Relaxed structures: P42/mnm IrO2(100) on P42/nmc HfO2(100)

4 cells of IrO2(100) on 3 of HfO2(100), with [001] along [011]; the film is strained by −0.1% and −2.3% in the plane and +1.8% along its normal. The learned potential PET-MAD placed the film on the substrate, for up to three pairs of terminations. DFT then relaxed up to 6 Å on each side of the interface, with the rest of the substrate held and the rest of the film rigid, and the same atoms of each slab alone.

The interface (33 Hf, 24 Ir and 114 O atoms), relaxed in r2SCAN+rVV10:
171
Lattice="3.5642 5.1523 0 -7.1284 5.1523 0 0 0 46.08" pbc="T T F"
O -5.347 6.063 6.641
O -1.782 6.063 6.641
O 1.782 6.063 6.641
O -1.783 3.343 6.706
O 1.781 3.343 6.706
O -1.783 8.495 6.706
Hf -0.001 2.046 6.981
Hf -3.565 7.199 6.981
Hf -0.001 7.199 6.981
Hf -5.346 4.676 8.246
Hf -1.782 4.676 8.246
Hf 1.782 4.676 8.246
O 0.001 0.693 8.493
O -3.565 3.313 8.54
O -0.001 3.313 8.54
O -3.563 5.846 8.493
O 0.001 5.846 8.493
O -3.565 8.465 8.54
O -5.348 4.135 10.306
O -1.784 4.135 10.306
O 1.78 4.135 10.306
O -1.782 1.568 10.462
Hf 0.002 2.522 10.472
O -5.346 6.72 10.462
O -1.782 6.72 10.462
Hf -3.562 7.675 10.472
Hf 0.002 7.675 10.472
O 0 1.038 12.146
O -3.564 3.615 12.146
O 0 3.614 12.146
Hf -5.346 5.152 12.146
Hf -1.782 5.152 12.146
Hf 1.782 5.152 12.146
O -3.564 6.191 12.146
O 0 6.191 12.146
O -3.564 8.767 12.146
O -1.782 1.538 13.928
Hf -3.564 2.576 13.928
Hf 0 2.576 13.928
O -5.346 4.114 13.928
O -1.782 4.114 13.928
O 1.782 4.114 13.928
O -5.346 6.69 13.928
O -1.782 6.69 13.928
Hf -3.564 7.728 13.928
O 0 1.038 15.71
O -3.564 3.615 15.71
O 0 3.614 15.71
Hf -5.346 5.152 15.71
Hf -1.782 5.152 15.71
Hf 1.782 5.152 15.71
O -3.564 6.191 15.71
O 0 6.191 15.71
O -3.564 8.767 15.71
O -1.782 1.538 17.492
Hf -3.564 2.576 17.492
Hf 0 2.576 17.492
O -5.346 4.114 17.492
O -1.782 4.114 17.492
O 1.782 4.114 17.492
O -5.346 6.69 17.492
O -1.782 6.69 17.492
Hf -3.564 7.728 17.492
O 0 1.038 19.274
O -3.564 3.615 19.274
O 0 3.614 19.274
Hf -5.346 5.152 19.274
Hf -1.782 5.152 19.274
Hf 1.782 5.152 19.274
O -3.564 6.191 19.274
O 0 6.191 19.274
O -3.564 8.767 19.274
O -5.302 6.775 20.827
O -1.676 4.098 21.032
O 1.718 4.119 21.014
O -1.768 1.534 21.079
Hf 0.049 2.583 21.088
Hf -0.039 7.698 21.099
Hf -3.642 7.773 21.05
O -5.325 4.094 21.164
O -1.917 6.638 21.156
O 0.212 0.947 22.546
O -0.064 6.076 22.634
Hf 1.885 5.238 22.719
Hf -1.878 5.105 22.778
O -3.181 3.51 22.889
O -3.945 8.734 22.974
O 0.049 3.616 23.062
Hf -5.46 4.784 23.112
O -3.779 6.023 23.09
O -1.803 8.028 23.713
O -1.675 1.59 24.098
Hf -0.055 7.208 24.485
Hf 0.07 2.402 24.691
Hf -3.442 7.352 24.669
O -6.381 5.642 24.953
O -1.654 5.861 24.966
O 1.912 3.153 25.297
O -3.533 3.605 25.656
O 0.749 6.093 26.145
O -0.895 3.393 26.183
O -2.643 8.493 26.231
O -4.263 6.047 26.267
Ir -6.003 5.223 26.924
Ir -0.827 5.272 26.964
Ir -2.599 2.718 27.077
Ir -4.326 7.844 27.091
O 1.146 1.894 27.787
O 2.967 4.548 27.764
O -0.658 7.083 27.846
O -2.39 4.489 27.889
O 0.269 4.516 28.422
O -1.492 1.903 28.457
O -5.1 4.521 28.528
O -3.311 7.1 28.567
Ir 1.927 5.269 29.242
Ir 0.127 2.684 29.253
Ir -3.439 5.268 29.314
Ir -1.658 7.846 29.313
O -0.037 0.897 30.115
O -3.594 3.464 30.126
O 1.75 3.469 30.09
O -1.819 6.047 30.142
O -0.916 3.468 30.715
O -4.495 6.048 30.749
O 0.866 6.033 30.712
O -2.707 8.626 30.751
Ir -2.531 2.683 31.562
Ir -6.109 5.269 31.573
Ir -0.749 5.259 31.566
Ir -4.329 7.846 31.566
O 1.189 1.91 32.399
O -2.376 4.486 32.399
O 2.971 4.486 32.399
O -0.593 7.062 32.399
O -1.484 1.907 33.014
O -5.048 4.483 33.014
O 0.299 4.483 33.014
O -3.266 7.059 33.014
Ir 0.134 2.68 33.846
Ir -3.43 5.256 33.846
Ir 1.916 5.256 33.846
Ir -1.648 7.832 33.846
O -0.031 0.883 34.693
O -3.595 3.46 34.693
O 1.751 3.46 34.693
O -1.813 6.036 34.693
O -0.922 3.46 35.294
O -4.487 6.036 35.294
O 0.86 6.036 35.294
O -2.704 8.612 35.294
Ir -2.544 2.687 36.142
Ir -6.108 5.263 36.142
Ir -0.762 5.263 36.142
Ir -4.326 7.839 36.142
O 1.161 1.927 36.96
O -2.403 4.503 36.96
O 2.943 4.503 36.96
O -0.621 7.079 36.96
O -1.492 1.919 37.583
O -5.056 4.496 37.583
O 0.29 4.496 37.583
O -3.274 7.072 37.583
Ir 0.166 2.669 38.423
Ir -3.398 5.245 38.423
Ir 1.948 5.245 38.423
Ir -1.616 7.821 38.423
O -0.276 1.062 39.424
O -3.841 3.638 39.424
O 1.506 3.638 39.424
O -2.058 6.214 39.424

The strained slab of P42/mnm IrO2(100) alone (24 Ir and 48 O atoms), relaxed in r2SCAN+rVV10:
72
Lattice="3.5642 5.1523 0 -7.1284 5.1523 0 0 0 26.88" pbc="T T F"
O -1.041 3.572 6.825
O -4.604 6.148 6.824
O 0.742 6.148 6.824
O -2.822 8.725 6.825
Ir -2.504 2.686 7.735
Ir -6.068 5.262 7.735
Ir -0.721 5.262 7.735
Ir -4.285 7.838 7.735
O 1.159 1.947 8.536
O -2.406 4.523 8.536
O 2.941 4.523 8.536
O -0.624 7.099 8.536
O -1.551 1.96 9.255
O -5.115 4.536 9.255
O 0.231 4.536 9.254
O -3.333 7.112 9.254
Ir 0.137 2.691 10.011
Ir -3.427 5.267 10.011
Ir 1.92 5.267 10.01
Ir -1.645 7.843 10.011
O -0.02 0.888 10.848
O -3.584 3.464 10.848
O 1.762 3.464 10.848
O -1.802 6.04 10.848
O -0.919 3.466 11.478
O -4.483 6.042 11.477
O 0.863 6.042 11.477
O -2.701 8.618 11.477
Ir -2.539 2.69 12.306
Ir -6.103 5.266 12.306
Ir -0.757 5.266 12.306
Ir -4.321 7.842 12.306
O 1.188 1.913 13.137
O -2.377 4.489 13.137
O 2.97 4.489 13.137
O -0.595 7.065 13.137
O -1.485 1.91 13.751
O -5.049 4.486 13.751
O 0.297 4.486 13.751
O -3.267 7.062 13.751
Ir 0.133 2.683 14.583
Ir -3.431 5.259 14.583
Ir 1.915 5.259 14.583
Ir -1.649 7.835 14.583
O -0.032 0.886 15.431
O -3.597 3.463 15.431
O 1.75 3.463 15.431
O -1.815 6.039 15.431
O -0.923 3.463 16.031
O -4.488 6.039 16.031
O 0.859 6.039 16.031
O -2.706 8.615 16.031
Ir -2.545 2.689 16.88
Ir -6.109 5.266 16.88
Ir -0.763 5.266 16.88
Ir -4.327 7.842 16.88
O 1.16 1.93 17.697
O -2.404 4.506 17.697
O 2.942 4.506 17.697
O -0.622 7.082 17.697
O -1.494 1.923 18.321
O -5.058 4.499 18.321
O 0.289 4.499 18.321
O -3.276 7.075 18.321
Ir 0.164 2.672 19.161
Ir -3.4 5.248 19.161
Ir 1.947 5.248 19.161
Ir -1.618 7.824 19.161
O -0.277 1.065 20.162
O -3.842 3.641 20.162
O 1.505 3.641 20.162
O -2.06 6.217 20.162
